Relaxed structures: amorphous SiO2/HfO2 with an oxide layer of 50% Ag and 50% Ti

Each slab has the added oxide between SiO2 below and HfO2 above. Learned potentials melted, quenched and relaxed it. DFT then relaxed only its middle, for up to 12 steps.

A slab (Ag4Hf24O106Si24Ti4), relaxed in r2SCAN:
162
Lattice="10.5 0 0 0 10.5 0 0 0 29" pbc="T T F"
O 2.688 8.373 5.349
O 8.114 7.74 5.446
O 5.634 8.903 5.389
O 8.917 5.226 5.681
O 0.233 7.231 5.67
O 9.83 2.774 5.893
O 2.514 5.866 6.019
O 7.098 3.295 6.097
Si 9.237 6.753 6.109
Si 4.132 8.754 6.051
O 1.936 1.716 6.169
Si 1.753 7.309 6.196
Si 7.04 8.724 6.193
O 4.945 4.82 6.339
O 4.581 2.198 6.359
Si 8.638 3.799 6.394
O 7.721 10.191 6.412
Si 0.407 1.832 6.721
O 3.812 10.216 6.659
O 10.269 0.332 6.765
Si 5.612 3.394 6.763
Si 3.354 1.25 6.87
Si 3.883 5.871 6.914
O 4.424 7.41 6.939
Si 8.854 0.055 7.524
O 9.16 6.843 7.732
O 6.888 8.104 7.714
O 1.863 7.658 7.816
O 8.757 3.938 8.021
O 0.353 2.418 8.259
O 3.043 1.366 8.438
O 8.46 1.379 8.374
O 5.71 3.415 8.367
O 3.432 5.638 8.469
Si 8.254 7.881 8.586
O 9.001 9.326 8.569
Si 9.342 2.672 8.852
Si 2.546 6.866 9.094
O 7.697 7.008 9.814
O 3.377 7.997 9.91
Si 3.088 1.847 9.98
Si 5.739 3.244 9.974
O 1.362 6.413 10.113
O 4.183 3.016 10.345
O 6.532 1.901 10.547
O 1.71 2.449 10.529
O 9.606 2.779 10.465
O 6.474 4.649 10.596
O 3.446 0.483 10.754
Si 6.716 6.297 10.893
O 5.245 6.873 11.083
Si 0.379 2.153 11.386
Si 3.929 7.729 11.418
O 0.157 0.554 11.507
O 6.821 9.643 11.561
Si 1.337 6.937 11.672
Si 6.65 0.78 11.837
O 1.134 8.553 11.817
O 9.196 8.873 11.962
Ag 7.936 3.518 12.102
O 2.884 6.739 12.189
O 7.438 6.894 12.228
Si 3.802 0.164 12.297
O 4.076 9.055 12.33
Si 0.053 9.66 12.347
Si 7.707 8.535 12.438
O 0.281 6.032 12.465
O 5.218 0.899 12.61
O 7.792 1.277 12.829
O 0.572 2.906 12.825
O 2.717 0.831 13.272
Ti 10.3 4.913 13.847
O 8.732 4.146 13.939
O 0.159 9.986 13.916
O 7.557 8.602 14.039
Hf 1.988 2.35 14.361
Ag 6.736 1.377 14.702
O 3.74 3.046 14.942
O 1.026 4.238 15.095
O 9.77 6.215 15.176
Ti 8.376 7.638 15.402
O 1.361 1.276 15.838
Ag 8.47 3.227 15.77
Ti 0.338 9.961 15.787
Ag 4.669 6.622 16.086
O 9.301 8.899 16.099
O 1.457 8.703 16.217
Si 4.58 3.119 16.332
O 5.715 1.934 16.485
O 5.451 4.508 16.478
O 7.007 7.459 16.575
Hf 0.175 5.149 16.846
O 10.436 0.178 17.538
O 3.426 2.834 17.522
O 8.912 5.722 17.692
O 3.341 7.407 17.705
O 8.106 2.99 17.81
O 0.376 3.344 17.754
O 5.409 10.097 17.896
Hf 1.424 1.514 18.031
Hf 6.96 4.876 18.034
O 0.889 6.544 17.957
Ti 1.765 8.348 18.068
O 2.475 10.182 18.102
O 7.857 10.226 18.082
Hf 6.62 1.396 18.347
Hf 6.641 8.527 18.351
O 5.884 6.425 18.663
O 5.849 3.468 18.879
O 0.118 8.522 19.237
Hf 9.416 10.227 19.343
Hf 4.031 10.15 19.418
Hf 4.026 3.105 19.509
Hf 9.466 3.236 19.47
Hf 9.697 6.59 19.491
Hf 4.076 6.799 19.487
O 0.063 1.482 19.597
O 5.183 1.303 19.744
O 2.669 1.563 19.815
O 3.231 4.953 19.817
O 8.104 8.281 19.777
O 5.246 8.518 19.828
O 8.02 1.487 19.924
O 0.044 4.889 19.897
O 7.96 4.905 19.878
O 2.7 8.363 19.918
O 3.916 3.186 21.562
O 9.167 3.178 21.564
O 3.922 6.678 21.562
O 9.171 6.681 21.562
O 3.921 10.176 21.565
O 9.17 10.178 21.564
O 1.391 3.179 21.759
O 6.641 3.18 21.759
O 1.397 6.681 21.754
O 6.646 6.681 21.761
O 1.394 10.18 21.76
O 6.644 10.178 21.756
Hf 2.507 1.43 22.049
Hf 7.758 1.43 22.048
Hf 2.51 4.93 22.046
Hf 7.758 4.93 22.048
Hf 2.513 8.431 22.048
Hf 7.763 8.43 22.049
Hf 5.17 3.18 23.146
Hf 10.421 3.178 23.148
Hf 5.175 6.679 23.148
Hf 10.428 6.679 23.143
Hf 5.178 10.178 23.146
Hf 10.425 10.177 23.148
O 3.881 1.435 23.517
O 9.13 1.43 23.521
O 3.878 4.933 23.523
O 9.131 4.933 23.519
O 3.886 8.429 23.522
O 9.137 8.431 23.522
O 1.071 1.428 23.575
O 6.321 1.428 23.571
O 1.071 4.93 23.569
O 6.32 4.928 23.572
O 1.078 8.428 23.571
O 6.327 8.431 23.573

A slab (Ag4Hf24O106Si24Ti4), relaxed in r2SCAN:
162
Lattice="10.5 0 0 0 10.5 0 0 0 29" pbc="T T F"
O 8.064 9.692 5.226
O 6.904 7.275 5.467
O 8.141 2.042 5.667
O 1.685 6.778 5.737
O 9.667 7.594 5.742
O 1.143 9.414 5.731
O 4.306 6.373 5.864
Si 8.178 8.204 5.931
O 1.596 1.596 6.045
O 2.412 4.269 6.105
Si 8.206 0.493 6.221
Si 0.683 7.931 6.265
O 10.346 3.455 6.42
Si 2.838 5.842 6.391
Si 5.647 7.048 6.52
Si 0.858 0.258 6.613
O 9.749 0.4 6.735
Si 1.409 3.101 6.678
Si 8.802 3.103 6.744
O 8.108 4.556 6.919
O 5.395 8.51 7.249
O 6.993 0.261 7.316
O 7.948 8.412 7.552
O 6.148 6.028 7.668
O 0.767 7.976 7.895
O 2.857 6.079 7.985
Si 6.639 9.309 7.984
O 8.52 2.298 8.141
O 1.36 10.481 8.136
Si 7.375 5.182 8.236
O 1.627 2.932 8.265
O 8.539 6.119 8.947
Si 0.899 9.18 8.986
O 6.852 3.969 9.17
Si 7.856 2.721 9.546
Si 2.313 5.954 9.524
O 6.237 9.502 9.533
O 0.7 6.158 9.652
O 9.946 8.588 9.674
Si 2.01 2.949 9.864
Si 9.719 6.93 9.861
O 7.416 1.276 9.98
O 2.642 4.441 10.094
O 1.78 9.181 10.294
O 2.95 1.731 10.412
O 3.182 7.075 10.355
Si 6.496 0.161 10.647
O 0.704 2.755 10.796
O 8.735 3.308 10.772
O 5.285 1.094 11.132
O 9.241 6.633 11.347
Si 2.794 8.398 11.287
Ag 7.329 5.543 11.364
Si 3.766 0.863 11.541
O 3.734 9.719 11.583
Si 9.893 2.628 11.702
O 7.307 10.036 11.879
O 9.509 1.092 12.072
Ag 0.357 6.984 12.669
O 2.38 7.805 12.721
Si 8.235 0.423 12.879
O 3.495 1.481 13.042
O 10.093 3.45 13.094
O 6.036 5.853 13.116
Ag 4.09 6.616 13.205
O 7.397 1.615 13.552
O 8.779 9.831 13.92
O 8.286 7.162 14.039
Si 7.172 5.992 14.218
O 7.992 4.526 14.29
Si 9.484 3.855 14.525
Si 3.445 1.061 14.615
O 2.492 10.264 14.687
Ag 2.644 4.462 14.822
Si 8.922 8.477 14.766
O 0.022 8.222 14.92
O 5.162 3.665 15.037
O 4.991 0.84 15.218
Hf 6.83 2.523 15.264
O 0.076 4.76 15.317
O 9.046 2.66 15.525
O 2.729 2.158 15.623
O 6.52 6.197 15.695
Ti 1.113 9.532 15.653
O 3.715 5.948 16.135
O 10.269 0.132 16.189
O 8.142 8.604 16.176
O 7.263 1.023 16.634
Ti 5.297 4.631 16.58
Ti 5.577 0.069 16.869
O 6.83 3.802 16.885
O 2.089 8.765 16.921
O 5.147 8.802 16.936
Hf 9.307 1.385 17.348
Hf 10.461 4.972 17.314
Hf 7.383 7.158 17.272
Hf 3.534 7.464 17.286
Ti 2.535 2.135 17.526
O 8.852 6.01 17.513
O 4.073 0.791 17.736
O 1.633 3.687 17.793
O 4.306 3.588 17.887
O 1.08 1.038 17.988
O 5.606 6.348 18.015
O 1.228 6.409 17.998
O 9.807 3.202 18.267
O 6.211 0.069 18.778
O 9.04 0.079 18.996
O 7.338 7.973 19.237
O 3.517 7.209 19.318
O 2.721 2.133 19.614
O 2.593 9.762 19.626
Hf 4.268 0.212 19.706
Hf 0.946 3.383 19.822
Hf 4.189 3.601 19.844
Hf 0.77 10.387 19.793
Hf 1.536 6.666 19.926
Hf 5.496 6.998 19.877
Hf 7.477 9.811 19.971
O 2.579 4.801 20.098
O 0.119 5.204 20.328
O 0.249 8.516 20.354
O 0.136 1.674 20.514
O 5.116 1.843 20.488
O 5.333 5.141 20.48
O 5.287 8.973 20.487
O 1.385 3.45 22.073
O 6.64 3.446 22.081
O 1.389 6.945 22.073
O 6.64 6.94 22.078
O 1.385 10.443 22.073
O 6.634 10.449 22.08
O 4.11 3.446 22.267
O 9.361 3.45 22.277
O 4.113 6.946 22.275
O 9.361 6.949 22.27
O 4.109 10.448 22.275
O 9.354 10.446 22.265
Hf 5.225 1.698 22.564
Hf 10.47 1.696 22.553
Hf 5.227 5.195 22.561
Hf 10.476 5.2 22.558
Hf 5.223 8.697 22.561
Hf 10.474 8.7 22.555
Hf 2.637 3.445 23.657
Hf 7.888 3.447 23.668
Hf 2.637 6.945 23.661
Hf 7.89 6.946 23.663
Hf 2.634 10.446 23.66
Hf 7.888 10.445 23.662
O 1.338 1.696 24.026
O 6.591 1.7 24.041
O 1.339 5.201 24.036
O 6.591 5.196 24.039
O 1.341 8.698 24.03
O 6.594 8.696 24.032
O 3.779 1.7 24.085
O 9.033 1.692 24.081
O 3.781 5.192 24.08
O 9.035 5.201 24.086
O 3.783 8.695 24.086
O 9.036 8.699 24.083

A slab (Ag4Hf24O106Si24Ti4), relaxed in r2SCAN:
162
Lattice="10.5 0 0 0 10.5 0 0 0 29" pbc="T T F"
O 3.106 8.949 5.28
O 0.48 10.253 5.31
O 5.95 8.423 5.432
O 4.925 0.256 5.761
O 8.492 9.428 5.868
O 8.967 1.576 6.01
Si 4.584 9.181 5.958
Si 1.683 9.349 6.004
O 7.892 6.78 6.107
Si 9.61 0.079 6.188
Si 7.364 8.308 6.276
O 0.907 7.991 6.397
O 6.48 2.259 6.524
O 8.209 4.13 6.7
O 10.202 5.732 6.819
Si 8.014 2.541 6.932
Si 5.309 1.259 6.965
Si 8.597 5.654 7.051
O 3.987 2.076 7.334
O 2.145 10.183 7.315
Si 0.682 6.831 7.475
O 4.511 8.769 7.553
O 10.131 0.107 7.745
O 2.105 6.207 7.847
O 7.072 8.589 7.859
O 5.833 0.377 8.228
Si 1.116 0.447 8.309
O 1.533 2.036 8.294
O 8.243 2.182 8.504
Si 3.064 2.583 8.532
Si 5.747 9.278 8.498
O 3.358 4.165 8.599
O 8.265 6.064 8.6
O 0.012 7.313 8.88
Si 2.675 5.5 9.167
O 4.103 6.325 9.519
Si 9.281 6.651 9.683
O 1.171 10.493 9.852
O 5.237 8.9 9.953
O 3.491 2.084 10.055
Si 8.415 2.113 10.139
O 10.008 2.002 10.449
O 8.359 7.734 10.413
O 1.771 5.588 10.488
Si 4.467 7.574 10.497
O 9.701 5.431 10.676
O 7.863 3.55 10.778
O 7.767 0.827 10.961
Si 0.454 0.816 11.068
O 2.975 7.909 11.091
O 5.751 7.018 11.386
Ag 5.257 4.494 11.575
Si 7.326 7.457 11.636
Si 3.257 1.787 11.662
Si 8.642 4.71 11.675
Si 2.161 6.615 11.722
O 9.982 10.255 11.825
O 1.622 1.585 11.909
O 3.946 0.364 12.009
O 7.78 5.99 12.235
Si 8.375 10.327 12.173
O 7.529 8.907 12.338
O 3.289 5.861 12.581
O 3.844 2.957 12.651
O 0.911 7.022 12.668
O 9.186 3.949 12.993
O 4.551 8.566 13.187
Si 4.248 10.147 13.444
O 8.313 0.419 13.659
O 6.847 2.949 13.865
Ti 4.218 6.92 13.879
O 5.582 0.345 14.042
O 5.535 5.495 13.97
Ag 1.358 3.522 14.06
Si 8.278 3.645 14.344
Si 0.904 6.925 14.332
O 2.956 10.3 14.412
Ti 4.561 3.72 14.508
Ti 7.026 1.223 14.686
O 2.457 7.245 14.784
O 0.491 5.46 14.904
O 3.374 4.821 15.175
O 8.075 5.031 15.152
O 10.327 7.793 15.163
O 8.92 2.513 15.28
O 3.928 2.191 15.464
O 4.839 7.288 15.574
O 1.226 2.029 15.767
Ti 2.556 0.72 15.949
Hf 6.247 5.893 15.924
O 5.718 3.828 16.05
O 7.661 7.239 16.22
Hf 9.448 6.248 16.253
O 6.725 1.188 16.455
Hf 3.199 6.388 16.634
Ag 8.419 9.301 16.827
Hf 10.134 2.387 16.982
Hf 5.031 2.167 17.115
O 1.563 10.334 17.118
O 4.15 0.328 17.227
O 9.757 4.4 17.265
O 9.316 0.686 17.621
O 4.952 5.781 17.591
O 3.129 8.07 17.584
O 2.009 5.496 18.006
O 9.318 6.674 18.223
O 3.794 2.989 18.431
O 1.054 2.268 18.618
Hf 4.412 9.214 18.612
O 6.023 8.063 18.791
O 8.605 2.963 18.973
Hf 1.502 0.059 19.079
Hf 2.221 3.83 19.219
Hf 9.047 4.93 19.199
O 1.033 8.584 19.241
Hf 8.662 1.073 19.538
Ag 8.359 8.332 19.519
Hf 5.347 6.356 19.556
Hf 1.949 6.98 19.614
O 7.113 5.364 19.895
O 3.756 7.734 19.948
O 3.359 10.393 19.862
O 7.142 10.466 19.946
O 0.398 5.086 20.013
O 10.346 0.162 20.106
O 3.547 5.189 20.069
O 1.843 1.309 21.668
O 5.345 1.309 21.672
O 8.845 1.31 21.671
O 1.846 6.561 21.677
O 5.345 6.557 21.674
O 8.848 6.561 21.674
O 1.848 4.034 21.866
O 5.347 4.03 21.868
O 8.848 4.034 21.871
O 1.848 9.282 21.869
O 5.348 9.28 21.866
O 8.846 9.282 21.868
Hf 0.097 5.149 22.159
Hf 3.598 5.147 22.157
Hf 7.098 5.146 22.156
Hf 0.096 10.397 22.152
Hf 3.599 10.395 22.151
Hf 7.098 10.397 22.155
Hf 1.847 2.559 23.254
Hf 5.346 2.558 23.258
Hf 8.847 2.559 23.257
Hf 1.846 7.811 23.262
Hf 5.347 7.809 23.258
Hf 8.846 7.81 23.259
O 0.097 1.264 23.624
O 3.597 1.263 23.622
O 7.098 1.263 23.629
O 0.096 6.515 23.633
O 3.598 6.514 23.63
O 7.097 6.514 23.628
O 0.1 3.704 23.681
O 3.597 3.705 23.682
O 7.096 3.704 23.683
O 0.096 8.957 23.681
O 3.598 8.956 23.682
O 7.095 8.955 23.682

A slab (Ag4Hf24O106Si24Ti4), relaxed in r2SCAN:
162
Lattice="10.5 0 0 0 10.5 0 0 0 29" pbc="T T F"
O 5.563 3.87 5.426
O 8.309 4.967 5.44
O 2.836 3.386 5.66
O 0.028 6.51 5.699
O 0.514 9.245 5.815
O 0.252 3.848 5.923
O 1.137 1.319 6.117
Si 7.028 4.199 6.127
Si 9.777 5.136 6.162
O 6.629 0.207 6.32
O 9.182 0.542 6.339
O 7.637 2.713 6.336
Si 4.324 3.213 6.302
O 4.456 1.588 6.43
Si 1.472 2.885 6.396
Si 0.607 7.782 6.529
O 4.326 9.26 6.479
Si 0.201 0.11 6.65
Si 7.81 1.194 6.835
O 2.194 7.564 6.848
Si 5.103 0.162 6.872
O 6.644 5.121 7.423
Si 3.623 8.075 7.418
O 4.559 6.758 7.632
O 4.365 4.037 7.724
O 9.522 5.233 7.749
O 10.154 7.907 7.853
O 1.792 2.909 7.988
Si 5.218 5.362 8.191
O 0.399 10.289 8.272
O 7.838 1.337 8.437
O 5.194 0.178 8.479
O 3.38 8.829 8.844
Si 10.381 8.952 9.085
O 10.313 2.035 9.166
Si 9.561 4.895 9.313
Si 1.121 2.951 9.417
Si 8.751 2.128 9.565
O 8.443 3.74 9.598
Si 4.322 9.885 9.573
O 0.56 4.42 9.729
O 5.189 5.531 9.776
O 9.071 9.283 10.054
O 0.806 8.134 10.162
O 9.461 6.2 10.255
O 5.419 9.036 10.36
O 3.325 0.254 10.475
O 2.152 2.553 10.591
O 8.777 1.564 11.087
Si 0.123 6.98 11.114
Si 2.356 1.155 11.389
Si 5.024 5.493 11.39
O 0.831 0.644 11.603
Si 8.766 8.997 11.639
O 6.045 4.32 11.793
O 3.542 5.151 11.932
O 1.221 6.193 11.919
Si 5.666 8.55 11.858
O 5.361 6.977 11.995
O 7.265 8.67 12.052
Si 9.87 1.093 12.233
O 9.631 7.722 12.2
O 5.76 1.71 12.528
O 9.224 10.153 12.664
O 3.156 1.224 12.81
O 4.913 9.633 12.79
Si 2.419 5.764 12.945
Si 6.284 3.225 12.974
Si 4.681 0.699 13.213
O 7.858 3.291 13.314
O 10.055 1.924 13.562
Ag 8.061 6.931 13.807
O 2.969 6.936 13.929
O 1.794 4.798 14.094
O 5.383 3.658 14.226
Ag 1.729 2.566 14.586
O 4.769 0.701 14.82
Ti 8.712 2.733 14.88
Ag 8.974 9.574 14.934
O 6.468 6.313 14.981
O 7.654 1.283 15.3
Ti 5.865 4.827 15.591
Ag 9.783 5.702 15.602
O 10.268 3.433 15.713
Hf 2.35 6.133 15.689
O 7.532 3.857 15.896
Ti 6.114 0.526 16.024
O 0.733 7.411 15.955
O 6.983 9.386 15.955
O 3.956 4.793 16.066
O 5.678 2.149 17.292
O 2.176 2.232 17.382
O 1.85 4.806 17.419
O 2.846 7.2 17.413
O 9.018 7.405 17.526
O 9.319 9.895 17.459
O 9.086 2.133 17.595
O 5.847 4.744 17.633
Hf 0.391 8.576 17.632
O 5.291 10.121 17.58
Hf 3.798 3.442 17.678
O 5.553 7.615 17.728
O 2.213 9.682 17.666
Hf 0.317 3.343 17.779
O 9.159 4.674 17.783
Hf 7.421 8.591 17.809
Hf 7.471 3.396 17.963
Ti 3.953 8.549 18.189
Hf 2.139 0.722 19.02
Hf 9.185 0.711 19.055
Hf 5.566 0.866 19.145
Hf 2.18 6 19.11
Hf 9.172 6.08 19.149
O 0.515 7.176 19.081
O 0.441 1.866 19.228
O 3.875 1.944 19.226
Hf 5.681 6.099 19.156
O 7.327 1.876 19.344
O 3.832 4.634 19.363
O 7.394 7.142 19.384
O 7.411 9.854 19.413
O 0.38 9.865 19.521
O 0.477 4.633 19.573
O 7.394 4.639 19.622
O 3.9 7.248 19.588
O 3.893 9.88 19.601
O 2.144 0.508 21.209
O 5.649 0.506 21.209
O 9.147 0.51 21.21
O 2.153 5.759 21.223
O 5.652 5.758 21.223
O 9.155 5.763 21.229
O 2.148 3.232 21.414
O 5.651 3.231 21.411
O 9.151 3.235 21.418
O 2.153 8.479 21.406
O 5.651 8.477 21.407
O 9.152 8.482 21.415
Hf 0.401 4.35 21.71
Hf 3.901 4.347 21.703
Hf 7.4 4.349 21.708
Hf 0.403 9.597 21.691
Hf 3.902 9.595 21.689
Hf 7.4 9.595 21.693
Hf 2.147 1.757 22.797
Hf 5.649 1.757 22.796
Hf 9.148 1.757 22.799
Hf 2.154 7.012 22.805
Hf 5.652 7.011 22.805
Hf 9.154 7.014 22.811
O 0.396 0.462 23.166
O 3.899 0.464 23.161
O 7.397 0.462 23.166
O 0.399 2.903 23.232
O 3.899 2.905 23.227
O 7.397 2.904 23.23
O 0.409 5.716 23.186
O 3.904 5.715 23.178
O 7.402 5.716 23.183
O 0.406 8.16 23.225
O 3.902 8.16 23.225
O 7.4 8.159 23.227

A slab (Ag4Hf24O106Si24Ti4), relaxed in r2SCAN:
162
Lattice="10.5 0 0 0 10.5 0 0 0 29" pbc="T T F"
O 8.124 0.929 5.369
O 7.974 6.078 5.513
O 0.269 1.223 5.641
O 9.106 3.44 5.57
O 7.489 8.835 5.586
O 5.513 0.102 5.682
Si 9.298 1.867 6.007
Si 7.098 10.354 6.031
O 2.879 0.58 6.181
O 4.642 2.486 6.274
Si 8.251 4.642 6.292
O 5.643 7.14 6.306
Si 7.268 7.373 6.267
O 1.047 9.253 6.446
O 6.774 4.021 6.492
O 4.247 4.987 6.529
Si 1.318 0.357 6.562
Si 4.408 0.924 6.566
O 2.831 7.26 6.625
Si 4.265 6.544 6.949
Si 5.257 3.793 6.96
Si 1.547 7.996 7.352
O 7.22 0.104 7.643
O 9.171 1.807 7.627
O 0.276 7.023 7.635
O 9.016 5.047 7.681
O 8.074 7.434 7.7
O 1.049 0.831 8.099
O 4.71 0.629 8.156
Si 9.333 6.546 8.255
O 5.75 8.758 8.459
O 5.366 3.629 8.573
O 4.401 6.579 8.571
Si 6.03 10.327 8.697
Si 10.263 1.562 8.78
O 2.059 8.61 8.76
O 2.837 3.448 9.133
O 0.199 3.082 9.212
Si 5.215 7.634 9.498
Ag 8.082 3.754 9.659
Si 4.339 3.433 9.8
O 9.187 6.717 9.854
O 10.095 0.676 10.123
Si 1.515 3.357 10.126
O 6.393 0.125 10.22
O 6.495 6.941 10.154
Si 2.489 8.528 10.322
O 4.735 2.074 10.544
O 4.106 8.346 10.471
O 4.419 4.595 10.913
Si 7.902 6.597 10.924
O 1.936 9.916 10.944
O 1.244 4.701 10.977
O 1.627 2.059 11.118
O 1.837 7.258 11.088
Si 0.862 0.606 11.208
Si 6.108 1.437 11.162
O 7.4 2.349 11.223
O 7.926 5.138 11.524
Si 1.623 5.93 11.98
O 7.951 7.667 12.173
Si 4.434 4.906 12.508
Ag 9.269 9.279 12.515
O 0.193 0.364 12.642
O 5.673 1.011 12.669
O 5.449 6.128 12.72
O 2.914 5.44 12.842
Ag 8.168 3.503 13.027
O 0.431 6.298 13.03
O 4.834 3.63 13.456
Hf 6.836 6.897 13.805
Ag 10.402 1.754 14.137
Ti 5.584 2.008 14.154
O 6.027 8.666 14.293
O 8.617 5.905 14.363
Si 10.215 5.987 14.457
O 7.33 1.602 14.711
O 0.466 4.531 14.891
O 4.568 0.811 15.036
O 5.885 5.998 15.37
Ti 5.018 9.581 15.46
O 9.411 9.586 15.53
O 0.11 7.017 15.68
O 3.412 4.892 15.891
O 3.559 8.555 15.885
Hf 8.325 0.636 16.081
O 5.743 3.388 16.123
Ti 1.75 4.281 16.134
Si 5.064 4.877 16.093
O 9.908 2.099 16.182
O 6.533 9.768 16.63
Hf 9.9 8.346 16.973
O 1.965 2.808 17.344
O 0.758 4.937 17.533
O 8.114 7.368 17.544
O 7.983 1.966 17.745
O 5.184 5.122 17.744
O 4.219 10.346 17.709
Hf 9.8 3.176 17.824
Hf 3.177 8.645 17.798
O 1.134 9.279 17.771
O 8.208 4.482 17.856
O 8.556 9.871 17.913
O 5.082 7.849 18.094
Ti 6.82 8.6 18.118
Hf 6.405 3.316 18.154
O 4.448 2.604 18.412
Si 2.885 2.901 18.687
O 2.891 6.833 18.974
O 10.156 7.017 19.019
O 10.165 1.649 19.1
Hf 8.389 5.953 19.235
Hf 1.079 0.112 19.369
Hf 8.241 0.631 19.404
Hf 4.649 0.711 19.383
Hf 1.171 5.797 19.35
Hf 4.994 6.22 19.371
O 2.608 1.572 19.564
O 6.435 1.75 19.573
O 2.711 4.218 19.64
O 6.772 7.107 19.659
O 6.502 9.754 19.671
O 6.412 4.547 19.824
O 9.989 4.46 19.787
O 2.933 9.595 19.82
O 9.908 9.742 19.954
O 1.195 0.326 21.46
O 4.694 0.333 21.457
O 8.195 0.333 21.459
O 1.198 5.576 21.464
O 4.695 5.584 21.462
O 8.194 5.586 21.464
O 1.195 8.3 21.645
O 1.197 3.05 21.654
O 4.696 3.058 21.657
O 8.199 3.059 21.652
O 4.696 8.307 21.659
O 8.194 8.307 21.657
Hf 2.945 4.172 21.947
Hf 6.447 4.176 21.942
Hf 9.949 4.174 21.946
Hf 2.944 9.42 21.938
Hf 6.445 9.424 21.944
Hf 9.946 9.422 21.939
Hf 1.195 1.583 23.045
Hf 4.694 1.585 23.043
Hf 8.196 1.589 23.041
Hf 1.195 6.838 23.043
Hf 4.695 6.835 23.048
Hf 8.195 6.839 23.048
O 2.944 0.29 23.41
O 6.442 0.295 23.413
O 9.944 0.293 23.412
O 2.948 5.543 23.418
O 6.443 5.545 23.416
O 9.946 5.545 23.417
O 2.943 2.732 23.475
O 6.448 2.736 23.467
O 9.946 2.735 23.472
O 2.94 7.985 23.47
O 6.446 7.987 23.476
O 9.949 7.987 23.468

A slab (Ag4Hf24O106Si24Ti4), relaxed in r2SCAN:
162
Lattice="10.5 0 0 0 10.5 0 0 0 29" pbc="T T F"
O 7.371 4.934 5.417
O 4.651 5.591 5.389
O 2.756 3.813 5.625
O 6.246 7.569 5.604
O 1.428 1.684 5.664
O 9.384 2.866 5.659
O 9.777 0.232 5.929
Si 6.162 5.963 5.906
O 4.251 1.66 6.091
Si 10.389 1.69 6.233
Si 8.045 3.649 6.245
Si 3.29 5.213 6.208
O 2.093 6.323 6.22
O 6.211 10.37 6.23
Si 2.782 2.344 6.313
O 6.855 2.518 6.269
O 8.3 8.687 6.377
Si 6.706 8.83 6.55
O 0.492 8.458 6.567
Si 5.757 1.38 6.704
Si 9.676 9.382 6.812
Si 1.117 7.121 7.259
O 6.214 5.723 7.512
O 8.59 4.231 7.685
O 3.717 4.89 7.738
O 10.267 6.33 7.745
O 10.495 1.789 7.864
O 2.528 2.356 7.932
O 6.161 8.542 8.047
O 5.701 1.542 8.317
O 9.468 9.701 8.383
O 0.676 4.146 8.549
Si 9.78 4.975 8.511
Si 5.046 5.304 8.543
O 2.06 7.514 8.53
Si 1.121 2.605 8.706
O 5.301 3.937 9.399
O 2.298 10.12 9.401
Si 5.798 8.053 9.516
O 5.31 6.484 9.645
Si 5.299 2.337 9.657
Si 2.67 8.558 9.665
Si 8.702 9.397 9.842
O 4.312 8.673 9.903
O 9.253 5.357 9.969
O 7.281 8.488 10.147
O 3.939 1.711 10.22
O 1.36 1.961 10.162
Si 2.571 0.885 10.436
O 8.354 0.345 10.477
O 9.875 8.665 10.658
O 6.421 2.095 10.792
O 1.947 7.986 11.022
Si 7.394 1.067 11.568
Si 9.46 5.333 11.59
Si 0.436 8.054 11.71
O 2.614 0.251 11.909
O 10.342 4.006 11.903
O 10.436 6.568 12.061
O 8.058 5.355 12.331
Ag 3.794 7.085 12.408
O 6.595 10.462 12.413
Ag 6.034 4.383 12.481
O 8.21 2.018 12.582
Ag 6.838 6.976 12.851
O 0.654 1.736 13.02
O 0.564 8.972 13.024
O 4.01 4.853 13.072
Ti 1.448 0.114 13.329
Si 0.328 3.288 13.259
O 5.329 8.364 13.405
Si 6.143 9.672 13.77
O 1.602 4.012 13.891
Si 8.514 2.148 14.168
Si 2.954 4.839 14.252
O 9.597 3.334 14.358
O 9.229 0.759 14.646
O 2.435 6.364 14.615
O 7.505 9.179 14.594
O 5.328 0.277 14.691
O 2.285 0.054 14.837
O 7.129 2.397 14.978
Ag 2.91 1.972 15.339
O 3.485 4.059 15.625
Ti 8.804 9.885 15.688
Hf 1.149 7.031 15.929
O 10.319 8.773 15.93
Ti 5.973 1.387 15.988
O 10.453 5.627 16.312
O 7.195 0.209 16.592
O 5.5 2.743 17.343
O 9.388 0.485 17.383
O 2.255 5.907 17.419
O 1.771 8.269 17.521
O 4.938 0.261 17.61
O 8.465 3.065 17.603
O 1.499 3.283 17.65
Hf 3.411 4.243 17.657
O 5.014 8.18 17.656
O 8.475 8.528 17.736
O 1.744 0.282 17.823
Hf 10.132 4.258 17.782
O 5.277 5.24 17.769
O 8.309 5.492 17.81
Hf 6.639 9.322 18.046
Hf 0.067 9.488 17.989
Hf 3.381 9.473 18.123
Ti 6.904 4.181 18.203
Hf 8.703 1.568 19.052
O 3.466 2.733 19.119
Hf 5.147 1.623 19.166
Hf 1.589 1.777 19.154
Hf 5.083 6.714 19.181
Hf 1.723 6.798 19.192
Hf 8.589 6.933 19.166
O 10.438 7.924 19.303
O 10.29 2.737 19.369
O 10.466 5.431 19.445
O 6.905 0.193 19.515
O 6.875 2.771 19.476
O 6.787 7.888 19.501
O 3.356 7.998 19.53
O 3.364 5.405 19.611
O 3.491 0.217 19.695
O 10.37 0.206 19.672
O 6.819 5.392 19.702
O 1.643 1.336 21.292
O 5.137 1.334 21.286
O 8.646 1.337 21.284
O 1.643 6.584 21.288
O 5.14 6.585 21.288
O 8.644 6.588 21.286
O 1.641 4.062 21.482
O 5.138 4.063 21.477
O 8.64 4.065 21.479
O 1.643 9.311 21.48
O 5.139 9.313 21.484
O 8.643 9.317 21.48
Hf 3.389 5.183 21.773
Hf 6.89 5.182 21.771
Hf 10.39 5.182 21.771
Hf 3.391 10.431 21.777
Hf 6.891 10.431 21.771
Hf 10.394 10.433 21.773
Hf 1.64 2.598 22.873
Hf 5.139 2.597 22.867
Hf 8.64 2.596 22.866
Hf 1.641 7.847 22.871
Hf 5.141 7.846 22.872
Hf 8.642 7.849 22.868
O 3.392 1.308 23.246
O 6.892 1.307 23.237
O 10.391 1.307 23.243
O 3.39 6.557 23.243
O 6.892 6.558 23.24
O 10.391 6.559 23.24
O 3.391 3.749 23.299
O 6.888 3.747 23.293
O 10.388 3.748 23.297
O 3.389 8.998 23.304
O 6.891 8.998 23.297
O 10.391 9 23.298
